Relaxed structures from a DFT study of an adlayer of N(CH3)2 on Al-terminated θ-CuAl2(001)

They can include metastable forms and reference structures, such as a clean host or a free molecule. Learned potentials proposed many of the starting structures, and made any amorphous part.

A slab (Al64C16Cu24H48N8), relaxed in rev-vdW-DF2 with the first 48 atoms held:
160
Lattice="12.0884 0 0 0 12.0884 0 0 0 25" pbc="T T F"
Al 3.979 0.957 6
Al 10.023 0.957 6
Al 0.957 2.065 6
Al 7.001 2.065 6
Al 5.088 3.979 6
Al 11.132 3.979 6
Al 2.065 5.088 6
Al 8.11 5.088 6
Al 3.979 7.001 6
Al 10.023 7.001 6
Al 0.957 8.11 6
Al 7.001 8.11 6
Al 5.088 10.023 6
Al 11.132 10.023 6
Al 2.065 11.132 6
Al 8.11 11.132 6
Cu 0 0 7.218
Cu 6.044 0 7.218
Cu 3.022 3.022 7.218
Cu 9.066 3.022 7.218
Cu 0 6.044 7.218
Cu 6.044 6.044 7.218
Cu 3.022 9.066 7.218
Cu 9.066 9.066 7.218
Al 2.065 0.957 8.435
Al 8.11 0.957 8.435
Al 5.088 2.065 8.435
Al 11.132 2.065 8.435
Al 0.957 3.979 8.435
Al 7.001 3.979 8.435
Al 3.979 5.088 8.435
Al 10.023 5.088 8.435
Al 2.065 7.001 8.435
Al 8.11 7.001 8.435
Al 5.088 8.11 8.435
Al 11.132 8.11 8.435
Al 0.957 10.023 8.435
Al 7.001 10.023 8.435
Al 3.979 11.132 8.435
Al 10.023 11.132 8.435
Cu 0 0 9.653
Cu 6.044 0 9.653
Cu 3.022 3.022 9.653
Cu 9.066 3.022 9.653
Cu 0 6.044 9.653
Cu 6.044 6.044 9.653
Cu 3.022 9.066 9.653
Cu 9.066 9.066 9.653
Al 3.953 0.9 10.668
Al 2.079 5.131 10.665
Al 8.116 5.122 10.736
Al 3.957 7.024 10.729
Al 11.195 9.993 10.672
Al 10.044 0.929 10.805
Al 0.99 2.085 10.83
Al 6.985 2.082 10.823
Al 5.087 3.962 10.841
Al 11.185 3.984 10.793
Al 9.999 7.015 10.784
Al 1.023 8.102 10.833
Al 6.967 8.079 10.836
Al 2.026 11.094 10.762
Al 8.173 11.105 10.823
Al 4.999 10.058 10.869
Cu 0.051 0.053 12.149
Cu 3.022 3.014 12.091
Cu 12.073 6.132 12.142
Cu 6.132 12.075 12.126
Cu 9.093 3.021 12.181
Cu 6.059 6.075 12.226
Cu 8.973 8.93 12.209
Cu 2.855 9.271 12.331
Al 9.798 5.292 12.838
Al 3.732 5.354 12.835
Al 2.406 0.588 12.879
Al 8.32 0.806 12.934
Al 11.374 2.286 12.923
Al 11.333 8.376 12.863
Al 6.833 9.869 12.913
Al 6.868 3.894 12.955
Al 4.911 1.841 13.077
Al 4.877 8.137 13.082
Al 10.244 10.864 13.104
Al 1.238 4.352 13.155
Al 1.915 7.275 13.604
Al 0.871 10.32 13.737
Al 4.404 11.093 13.801
Al 7.619 7.288 13.891
N 5.903 2.898 14.455
N 0.309 3.193 14.482
N 9.142 5.998 14.535
N 9.26 11.943 14.485
H 2.045 1.982 14.729
H 11.033 0.991 14.78
H 4.329 4.305 14.81
H 7.831 2.088 14.852
H 10.715 4.391 14.85
H 7.565 10.69 14.917
H 11.215 6.436 15.017
H 10.117 7.816 15.029
H 7.4 4.914 15.083
C 10.14 0.675 15.341
C 6.817 2.077 15.289
C 1.223 2.404 15.326
C 10.191 6.748 15.276
H 6.467 1.038 15.367
C 5.02 3.657 15.371
C 11.468 3.844 15.418
H 8.908 4.046 15.446
C 8.441 5.042 15.423
H 5.144 6.65 15.443
N 2.152 7.204 15.445
C 8.375 11.23 15.43
H 1.927 5.119 15.552
H 10.795 9.421 15.56
N 0.482 10.536 15.552
N 4.696 11.306 15.635
H 9.604 1.556 15.732
N 7.032 7.592 15.664
H 2.792 9.197 15.716
H 3.72 1.073 15.847
H 0.687 1.591 15.833
H 5.752 9.502 15.894
H 1.995 11.909 15.933
H 4.408 2.981 15.987
H 10.96 3.096 16.048
H 5.612 4.293 16.046
H 8.949 10.509 16.024
H 1.677 3.047 16.102
H 11.991 4.544 16.086
H 7.904 11.939 16.128
H 10.504 0.083 16.194
C 2.076 5.989 16.213
C 5.859 6.963 16.223
H 6.905 2.506 16.301
C 2.562 8.295 16.298
C 11.582 9.747 16.253
C 4.265 0.331 16.449
H 10.062 6.644 16.363
H 8.737 8.599 16.418
H 8.387 5.431 16.45
C 5.35 10.336 16.485
C 1.265 11.307 16.48
H 11.989 8.837 16.744
H 3.013 5.807 16.786
H 6.116 6.064 16.834
C 7.838 8.079 16.762
H 5.122 0.844 16.933
H 5.332 7.645 16.917
H 3.464 8.016 16.872
H 1.25 6.001 16.961
H 1.793 8.552 17.053
H 11.098 10.344 17.056
H 6.189 10.798 17.051
H 0.628 11.988 17.092
H 1.825 10.683 17.208
H 3.606 0.009 17.282
H 4.656 9.932 17.253
H 8.168 7.261 17.448
H 7.266 8.782 17.401

A slab (Al64C18Cu24H54N9), relaxed in rev-vdW-DF2 with the first 48 atoms held:
169
Lattice="12.0884 0 0 0 12.0884 0 0 0 25" pbc="T T F"
Al 3.979 0.957 6
Al 10.023 0.957 6
Al 0.957 2.065 6
Al 7.001 2.065 6
Al 5.088 3.979 6
Al 11.132 3.979 6
Al 2.065 5.088 6
Al 8.11 5.088 6
Al 3.979 7.001 6
Al 10.023 7.001 6
Al 0.957 8.11 6
Al 7.001 8.11 6
Al 5.088 10.023 6
Al 11.132 10.023 6
Al 2.065 11.132 6
Al 8.11 11.132 6
Cu 0 0 7.218
Cu 6.044 0 7.218
Cu 3.022 3.022 7.218
Cu 9.066 3.022 7.218
Cu 0 6.044 7.218
Cu 6.044 6.044 7.218
Cu 3.022 9.066 7.218
Cu 9.066 9.066 7.218
Al 2.065 0.957 8.435
Al 8.11 0.957 8.435
Al 5.088 2.065 8.435
Al 11.132 2.065 8.435
Al 0.957 3.979 8.435
Al 7.001 3.979 8.435
Al 3.979 5.088 8.435
Al 10.023 5.088 8.435
Al 2.065 7.001 8.435
Al 8.11 7.001 8.435
Al 5.088 8.11 8.435
Al 11.132 8.11 8.435
Al 0.957 10.023 8.435
Al 7.001 10.023 8.435
Al 3.979 11.132 8.435
Al 10.023 11.132 8.435
Cu 0 0 9.653
Cu 6.044 0 9.653
Cu 3.022 3.022 9.653
Cu 9.066 3.022 9.653
Cu 0 6.044 9.653
Cu 6.044 6.044 9.653
Cu 3.022 9.066 9.653
Cu 9.066 9.066 9.653
Al 11.245 3.909 10.603
Al 3.926 0.869 10.711
Al 6.961 2.159 10.657
Al 2.143 5.19 10.662
Al 6.952 8.129 10.665
Al 11.186 9.98 10.735
Al 9.986 0.926 10.808
Al 0.986 1.947 10.841
Al 9.995 6.924 10.788
Al 4.067 7.11 10.812
Al 1.043 8.089 10.846
Al 4.997 10.016 10.813
Al 5.071 4.076 10.919
Al 8.035 5.002 10.919
Al 1.944 11.082 10.927
Al 8.088 11.102 10.861
Cu 9.066 2.974 12.049
Cu 0.155 6.076 12.149
Cu 6.017 11.945 12.135
Cu 12.022 0.022 12.165
Cu 5.987 6.147 12.204
Cu 9.068 8.989 12.169
Cu 2.934 9.113 12.246
Al 2.918 3.088 12.294
Al 5.374 2.139 12.845
Al 11.293 2.406 12.843
Al 6.694 9.58 12.842
Al 11.38 8.289 12.873
Al 7.983 1.025 12.991
Al 10.293 4.914 12.978
Al 2.587 6.553 12.967
Al 8.188 6.799 12.958
Al 9.941 11.183 12.967
Al 3.737 11.398 12.98
Cu 1.332 1.734 13.692
Al 1.133 10.671 13.826
Al 0.884 4.346 13.925
H 7.759 4.132 14.293
Al 4.981 7.122 14.296
N 9.15 5.726 14.369
N 8.977 0.112 14.47
N 12.072 9.088 14.528
H 3.8 4.148 14.563
N 6.065 8.865 14.569
Al 3.42 1.202 14.724
H 10.229 1.82 14.738
N 4.989 2.397 14.787
H 1.779 7.986 14.787
H 7.569 10.688 14.831
H 5.517 4.458 14.864
H 10.349 7.354 14.93
H 10.092 9.756 14.865
C 8.367 4.668 15.035
H 4.208 9.81 15.007
C 4.675 3.797 15.13
H 8.158 8.727 15.11
H 5.59 10.902 15.117
C 9.771 1.01 15.322
C 0.863 8.232 15.345
C 5.266 9.867 15.312
C 9.902 6.468 15.394
H 7.226 7.246 15.363
C 7.175 8.347 15.421
C 11.025 9.614 15.432
C 8.225 11.349 15.399
H 6.151 0.812 15.52
H 9.036 3.942 15.532
H 6.99 2.388 15.553
H 0.362 7.293 15.619
C 6.019 1.884 15.704
H 10.565 0.457 15.847
N 0.804 4.572 15.765
H 7.718 5.109 15.805
H 10.713 5.859 15.819
Al 1.205 0.296 15.87
H 11.332 10.565 15.902
H 11.329 3.184 15.977
H 2.437 5.877 15.963
H 8.896 10.744 16.03
H 9.12 1.484 16.081
H 7.618 11.953 16.089
H 4.459 3.898 16.202
N 4.738 6.833 16.161
H 9.238 6.801 16.212
H 10.806 8.897 16.241
H 3.239 8.329 16.307
H 1.157 8.762 16.264
H 5.331 9.683 16.39
H 7.01 8.598 16.48
N 3.049 0.742 16.595
C 11.986 3.814 16.593
C 1.694 5.358 16.583
H 6.187 5.356 16.633
H 5.723 2.029 16.758
H 2.496 2.768 16.848
C 3.87 7.697 16.942
H 3.58 10.804 16.87
C 5.532 6.089 17.111
H 11.34 4.47 17.223
H 1.145 6.108 17.194
H 0.436 3.155 17.303
H 2.254 4.736 17.317
C 2.921 1.944 17.44
C 3.706 11.769 17.372
N 0.244 0.04 17.452
H 4.787 11.962 17.51
H 3.204 7.114 17.61
H 4.45 8.369 17.618
H 1.3 10.3 17.642
H 11.045 1.706 17.669
H 6.175 6.754 17.737
H 3.9 2.267 17.84
H 4.888 5.531 17.828
C 11.351 0.797 18.196
C 0.573 10.921 18.19
H 2.252 1.745 18.298
H 10.432 0.196 18.389
H 11.763 10.29 18.374
H 3.251 11.694 18.375
H 11.735 1.105 19.194
H 1.012 11.145 19.187

A slab (Al64C18Cu24H54N9), relaxed in rev-vdW-DF2 with the first 48 atoms held:
169
Lattice="12.0884 0 0 0 12.0884 0 0 0 25" pbc="T T F"
Al 3.979 0.957 6
Al 10.023 0.957 6
Al 0.957 2.065 6
Al 7.001 2.065 6
Al 5.088 3.979 6
Al 11.132 3.979 6
Al 2.065 5.088 6
Al 8.11 5.088 6
Al 3.979 7.001 6
Al 10.023 7.001 6
Al 0.957 8.11 6
Al 7.001 8.11 6
Al 5.088 10.023 6
Al 11.132 10.023 6
Al 2.065 11.132 6
Al 8.11 11.132 6
Cu 0 0 7.218
Cu 6.044 0 7.218
Cu 3.022 3.022 7.218
Cu 9.066 3.022 7.218
Cu 0 6.044 7.218
Cu 6.044 6.044 7.218
Cu 3.022 9.066 7.218
Cu 9.066 9.066 7.218
Al 2.065 0.957 8.435
Al 8.11 0.957 8.435
Al 5.088 2.065 8.435
Al 11.132 2.065 8.435
Al 0.957 3.979 8.435
Al 7.001 3.979 8.435
Al 3.979 5.088 8.435
Al 10.023 5.088 8.435
Al 2.065 7.001 8.435
Al 8.11 7.001 8.435
Al 5.088 8.11 8.435
Al 11.132 8.11 8.435
Al 0.957 10.023 8.435
Al 7.001 10.023 8.435
Al 3.979 11.132 8.435
Al 10.023 11.132 8.435
Cu 0 0 9.653
Cu 6.044 0 9.653
Cu 3.022 3.022 9.653
Cu 9.066 3.022 9.653
Cu 0 6.044 9.653
Cu 6.044 6.044 9.653
Cu 3.022 9.066 9.653
Cu 9.066 9.066 9.653
Al 11.246 3.906 10.602
Al 3.927 0.867 10.711
Al 6.962 2.157 10.66
Al 2.143 5.189 10.663
Al 6.953 8.126 10.665
Al 11.187 9.978 10.734
Al 9.986 0.922 10.808
Al 0.988 1.945 10.841
Al 9.995 6.922 10.788
Al 4.068 7.11 10.812
Al 1.044 8.087 10.847
Al 4.998 10.014 10.813
Al 5.071 4.072 10.919
Al 8.035 4.999 10.918
Al 1.945 11.081 10.927
Al 8.088 11.098 10.862
Cu 9.068 2.971 12.048
Cu 0.159 6.073 12.15
Cu 6.021 11.94 12.136
Cu 12.021 0.018 12.164
Cu 5.987 6.141 12.204
Cu 9.067 8.982 12.17
Cu 2.932 9.113 12.245
Al 2.918 3.084 12.297
Al 5.372 2.132 12.847
Al 11.294 2.404 12.841
Al 6.69 9.571 12.843
Al 11.381 8.286 12.874
Al 7.99 1.021 12.993
Al 10.295 4.912 12.975
Al 2.592 6.551 12.969
Al 8.187 6.792 12.96
Al 9.943 11.172 12.967
Al 3.739 11.395 12.98
Cu 1.331 1.725 13.695
Al 1.134 10.669 13.826
Al 0.885 4.34 13.925
H 7.756 4.129 14.294
Al 4.986 7.106 14.301
N 9.153 5.719 14.369
N 8.981 0.099 14.47
N 12.076 9.082 14.529
H 3.8 4.137 14.572
N 6.064 8.853 14.572
Al 3.419 1.192 14.728
H 10.289 1.764 14.745
N 4.99 2.386 14.79
H 1.789 7.988 14.785
H 7.552 10.692 14.827
H 5.519 4.446 14.869
H 10.35 7.348 14.929
H 10.098 9.752 14.87
C 8.375 4.656 15.034
H 4.203 9.79 15.009
C 4.678 3.785 15.135
H 8.158 8.722 15.11
H 5.581 10.887 15.121
C 9.781 0.985 15.329
C 0.871 8.227 15.343
C 5.261 9.85 15.315
C 9.907 6.46 15.393
H 7.231 7.238 15.365
C 7.177 8.338 15.423
C 11.031 9.604 15.436
C 8.221 11.34 15.396
H 6.151 0.798 15.516
H 9.047 3.923 15.515
H 6.992 2.373 15.553
H 0.374 7.284 15.613
C 6.02 1.87 15.704
N 0.804 4.564 15.765
H 7.737 5.093 15.816
H 10.721 5.851 15.814
Al 1.206 0.286 15.876
H 10.54 0.413 15.883
H 11.339 10.552 15.911
H 11.324 3.181 15.976
H 2.44 5.866 15.962
H 8.885 10.722 16.021
H 9.127 1.496 16.06
H 7.625 11.948 16.093
H 4.465 3.884 16.208
N 4.749 6.812 16.166
H 9.244 6.79 16.213
H 10.81 8.883 16.241
H 3.242 8.3 16.32
H 1.162 8.755 16.264
H 5.327 9.665 16.393
H 7.011 8.588 16.482
N 3.051 0.73 16.6
C 11.987 3.805 16.593
C 1.697 5.347 16.582
H 6.203 5.338 16.631
H 5.725 2.011 16.758
H 2.5 2.755 16.858
H 3.579 10.79 16.871
C 3.88 7.672 16.951
C 5.548 6.069 17.113
H 11.347 4.46 17.228
H 1.151 6.098 17.195
H 0.437 3.14 17.296
H 2.257 4.724 17.316
C 2.925 1.93 17.448
C 3.707 11.754 17.374
N 0.247 0.028 17.458
H 4.788 11.945 17.512
H 3.221 7.085 17.622
H 4.459 8.347 17.625
H 1.306 10.29 17.648
H 11.047 1.693 17.676
H 6.192 6.735 17.737
H 3.904 2.252 17.847
H 4.908 5.508 17.831
C 11.355 0.785 18.204
C 0.578 10.91 18.197
H 2.256 1.73 18.305
H 10.436 0.185 18.401
H 11.769 10.277 18.382
H 3.253 11.678 18.377
H 11.741 1.095 19.2
H 1.017 11.134 19.193

A slab (Al64C18Cu24H54N9), relaxed in rev-vdW-DF2 with the first 48 atoms held:
169
Lattice="12.0884 0 0 0 12.0884 0 0 0 25" pbc="T T F"
Al 3.979 0.957 6
Al 10.023 0.957 6
Al 0.957 2.065 6
Al 7.001 2.065 6
Al 5.088 3.979 6
Al 11.132 3.979 6
Al 2.065 5.088 6
Al 8.11 5.088 6
Al 3.979 7.001 6
Al 10.023 7.001 6
Al 0.957 8.11 6
Al 7.001 8.11 6
Al 5.088 10.023 6
Al 11.132 10.023 6
Al 2.065 11.132 6
Al 8.11 11.132 6
Cu 0 0 7.218
Cu 6.044 0 7.218
Cu 3.022 3.022 7.218
Cu 9.066 3.022 7.218
Cu 0 6.044 7.218
Cu 6.044 6.044 7.218
Cu 3.022 9.066 7.218
Cu 9.066 9.066 7.218
Al 2.065 0.957 8.435
Al 8.11 0.957 8.435
Al 5.088 2.065 8.435
Al 11.132 2.065 8.435
Al 0.957 3.979 8.435
Al 7.001 3.979 8.435
Al 3.979 5.088 8.435
Al 10.023 5.088 8.435
Al 2.065 7.001 8.435
Al 8.11 7.001 8.435
Al 5.088 8.11 8.435
Al 11.132 8.11 8.435
Al 0.957 10.023 8.435
Al 7.001 10.023 8.435
Al 3.979 11.132 8.435
Al 10.023 11.132 8.435
Cu 0 0 9.653
Cu 6.044 0 9.653
Cu 3.022 3.022 9.653
Cu 9.066 3.022 9.653
Cu 0 6.044 9.653
Cu 6.044 6.044 9.653
Cu 3.022 9.066 9.653
Cu 9.066 9.066 9.653
Al 3.925 0.957 10.726
Al 6.928 2.127 10.708
Al 11.188 3.959 10.657
Al 9.996 6.949 10.745
Al 5.094 9.971 10.736
Al 11.167 10.009 10.739
Al 2.07 11.174 10.723
Al 1.003 2.049 10.775
Al 5.057 3.993 10.822
Al 2.036 5.032 10.83
Al 8.134 5.092 10.771
Al 4.016 7.015 10.824
Al 0.969 8.148 10.785
Al 6.975 8.094 10.772
Al 8.152 11.171 10.788
Al 10.072 0.995 10.86
Cu 9.077 3.054 12.102
Cu 0.044 6.109 12.081
Cu 6.016 12.066 12.109
Cu 3.136 9.053 12.217
Cu 9.021 9.084 12.15
Cu 0.122 0.121 12.273
Cu 6.022 6.117 12.274
Cu 2.835 2.936 12.35
Al 6.744 9.804 12.814
Al 3.761 11.334 12.794
Al 8.073 0.972 12.879
Al 5.034 2.067 12.943
Al 11.456 2.432 12.865
Al 6.939 3.944 12.945
Al 3.854 5.118 12.935
Al 8.279 6.786 12.916
Al 2.165 6.96 12.915
Al 11.12 8.169 12.873
Al 0.967 10.027 12.94
Al 10.049 11.231 12.918
Al 10.372 4.895 13.106
Al 1.085 4.369 13.716
Al 1.663 1.326 14.1
Al 4.739 7.629 14.082
N 9.134 0.214 14.414
N 0.01 8.993 14.424
N 5.904 3.057 14.493
N 9.276 5.822 14.488
N 6.204 9.034 14.524
N 3.101 11.984 14.508
H 8.333 3.96 14.749
H 5.137 0.43 14.804
H 10.908 1.326 14.905
H 9.42 2.277 14.93
H 10.193 7.677 14.873
H 1.858 8.037 14.924
H 7.955 10.637 14.858
H 11.001 10.736 14.926
H 7.333 1.581 14.984
H 5.045 4.963 14.964
H 0.445 6.961 15.021
H 7.291 7.285 15.039
H 8.277 8.76 15.023
H 2.681 9.953 15.018
H 4.571 10.255 14.979
H 3.903 3.605 15.067
C 9.837 1.288 15.158
C 4.95 3.903 15.245
C 0.786 7.993 15.189
H 1.307 11.067 15.167
C 4.159 0.561 15.291
C 8.546 4.867 15.332
C 7.284 8.363 15.273
C 2.391 10.973 15.312
H 3.967 1.635 15.39
C 9.932 6.76 15.412
C 11.329 9.793 15.388
C 5.543 10.006 15.409
C 8.46 11.443 15.392
C 6.672 2.294 15.488
H 6.111 10.932 15.519
H 11.115 3.694 15.618
N 0.893 4.663 15.554
H 7.603 5.285 15.716
H 10.442 9.265 15.774
H 2.623 5.827 15.876
H 10.838 6.332 15.854
N 1.286 1.465 15.986
N 4.466 7.324 15.983
H 7.721 12.001 15.991
H 11.799 0.067 16.141
H 7.287 2.949 16.126
H 9.175 10.997 16.102
H 9.758 1.118 16.243
H 6.013 1.727 16.163
H 9.163 4.56 16.193
H 9.249 7.044 16.229
H 4.232 0.148 16.308
H 5.141 3.841 16.327
C 11.867 4.119 16.302
H 6.101 6.004 16.284
H 0.726 8.199 16.268
H 11.954 10.059 16.254
C 1.803 5.353 16.438
H 7.125 8.457 16.358
H 2.935 8.745 16.393
H 5.379 9.578 16.404
H 2.579 11.104 16.388
H 2.808 2.856 16.485
C 0.384 0.654 16.766
C 5.332 6.543 16.841
C 2.171 2.096 16.945
H 11.379 4.901 16.924
C 3.6 8.045 16.897
H 0.065 3.32 17.002
H 1.274 6.143 17.015
H 2.255 4.694 17.207
H 11.843 1.273 17.448
H 4.761 5.795 17.438
H 0.925 12.026 17.433
H 2.824 1.359 17.473
H 2.974 7.362 17.507
H 5.858 7.183 17.589
H 4.189 8.638 17.637
H 1.601 2.597 17.754

A slab (Al64C18Cu24H54N9), relaxed in rev-vdW-DF2 with the first 48 atoms held:
169
Lattice="12.0884 0 0 0 12.0884 0 0 0 25" pbc="T T F"
Al 3.979 0.957 6
Al 10.023 0.957 6
Al 0.957 2.065 6
Al 7.001 2.065 6
Al 5.088 3.979 6
Al 11.132 3.979 6
Al 2.065 5.088 6
Al 8.11 5.088 6
Al 3.979 7.001 6
Al 10.023 7.001 6
Al 0.957 8.11 6
Al 7.001 8.11 6
Al 5.088 10.023 6
Al 11.132 10.023 6
Al 2.065 11.132 6
Al 8.11 11.132 6
Cu 0 0 7.218
Cu 6.044 0 7.218
Cu 3.022 3.022 7.218
Cu 9.066 3.022 7.218
Cu 0 6.044 7.218
Cu 6.044 6.044 7.218
Cu 3.022 9.066 7.218
Cu 9.066 9.066 7.218
Al 2.065 0.957 8.435
Al 8.11 0.957 8.435
Al 5.088 2.065 8.435
Al 11.132 2.065 8.435
Al 0.957 3.979 8.435
Al 7.001 3.979 8.435
Al 3.979 5.088 8.435
Al 10.023 5.088 8.435
Al 2.065 7.001 8.435
Al 8.11 7.001 8.435
Al 5.088 8.11 8.435
Al 11.132 8.11 8.435
Al 0.957 10.023 8.435
Al 7.001 10.023 8.435
Al 3.979 11.132 8.435
Al 10.023 11.132 8.435
Cu 0 0 9.653
Cu 6.044 0 9.653
Cu 3.022 3.022 9.653
Cu 9.066 3.022 9.653
Cu 0 6.044 9.653
Cu 6.044 6.044 9.653
Cu 3.022 9.066 9.653
Cu 9.066 9.066 9.653
Al 11.199 3.949 10.639
Al 3.922 0.955 10.719
Al 6.923 2.125 10.697
Al 2.062 11.172 10.726
Al 1.006 2.042 10.777
Al 5.055 3.986 10.817
Al 2.034 5.041 10.837
Al 8.142 5.096 10.771
Al 4.018 7.026 10.833
Al 10.009 6.96 10.759
Al 6.971 8.098 10.754
Al 0.973 8.151 10.792
Al 5.092 9.976 10.75
Al 11.169 10.01 10.756
Al 8.146 11.168 10.789
Al 10.068 0.994 10.856
Cu 9.071 3.048 12.088
Cu 0.067 6.121 12.091
Cu 6.015 12.049 12.112
Cu 3.118 9.082 12.197
Cu 9.043 9.072 12.152
Cu 0.106 0.121 12.277
Cu 6.023 6.101 12.262
Cu 2.825 2.929 12.357
Al 6.762 9.774 12.817
Al 3.75 11.355 12.796
Al 8.053 0.989 12.877
Al 5.032 2.052 12.946
Al 11.454 2.441 12.862
Al 6.926 3.932 12.93
Al 3.843 5.107 12.925
Al 8.261 6.804 12.903
Al 11.151 8.161 12.911
Al 10.014 11.239 12.903
Al 10.352 4.906 13.046
Al 2.192 6.998 12.953
Al 0.969 10.044 12.973
Al 1.052 4.398 13.731
Al 1.657 1.331 14.106
Al 4.837 7.513 14.119
N 9.105 0.229 14.407
N 9.253 5.822 14.425
N 5.897 3.065 14.488
N 6.211 9.006 14.53
N 12.047 9.076 14.478
N 3.102 11.993 14.522
H 8.383 3.925 14.694
H 5.141 0.433 14.816
H 10.919 1.265 14.907
H 9.476 2.281 14.913
H 1.349 7.501 14.949
H 10.129 7.691 14.853
H 4.564 10.23 14.912
H 7.92 10.657 14.854
H 10.969 10.871 14.861
H 7.417 1.689 14.992
H 3.889 3.67 14.965
H 5.092 4.978 15.047
H 2.678 9.957 14.997
H 7.313 7.281 15.115
H 8.279 8.767 15.069
C 9.846 1.276 15.152
C 4.933 3.907 15.236
H 1.317 11.077 15.225
C 4.162 0.573 15.301
C 8.524 4.859 15.259
C 9.98 6.718 15.337
C 7.287 8.365 15.316
C 11.185 9.902 15.334
C 2.406 10.973 15.327
H 3.976 1.648 15.393
C 0.687 8.234 15.435
C 5.519 9.986 15.382
C 8.405 11.479 15.383
C 6.688 2.337 15.489
H 6.083 10.912 15.503
H 11.089 3.678 15.632
N 0.841 4.692 15.566
H 7.541 5.241 15.572
H 10.953 6.294 15.604
H 10.237 9.402 15.582
H 2.588 5.823 15.884
H 7.646 12.046 15.947
N 1.29 1.494 15.989
N 4.612 7.184 16.015
H 6.054 1.711 16.136
H 12.085 7.667 16.073
H 1.286 8.862 16.106
H 9.1 11.055 16.126
H 11.823 0.08 16.201
H 9.749 1.118 16.237
H 7.236 3.022 16.156
H 9.104 4.603 16.161
H 3.076 8.604 16.21
H 4.232 0.166 16.321
H 5.036 3.749 16.32
C 11.823 4.134 16.314
H 9.397 6.908 16.256
H 11.695 10.125 16.286
H 2.788 2.925 16.429
C 1.748 5.387 16.447
H 7.109 8.486 16.396
H 5.322 9.569 16.376
H 2.636 11.073 16.398
H 6.23 5.88 16.483
C 0.416 0.681 16.8
C 3.685 7.944 16.825
C 2.178 2.161 16.918
H 11.306 4.914 16.916
H 0.037 3.356 17.032
H 1.231 6.202 16.998
C 5.433 6.455 16.958
H 2.177 4.738 17.238
H 2.857 1.45 17.449
H 3.007 7.3 17.422
H 11.883 1.303 17.488
H 0.98 12.068 17.464
H 4.829 5.745 17.568
H 4.211 8.583 17.574
H 1.612 2.665 17.727
H 5.922 7.14 17.692
